Relaxed crystal structures

TiAu (P4/nmm), relaxed in PBEsol:
{"group": "P4/nmm", "origin": 2, "cell": {"a": 3.306, "c": 6.011}, "sites": [["Ti", "2c", 0.25, 0.25, 0.1356], ["Au", "2c", 0.25, 0.25, 0.6389]]}
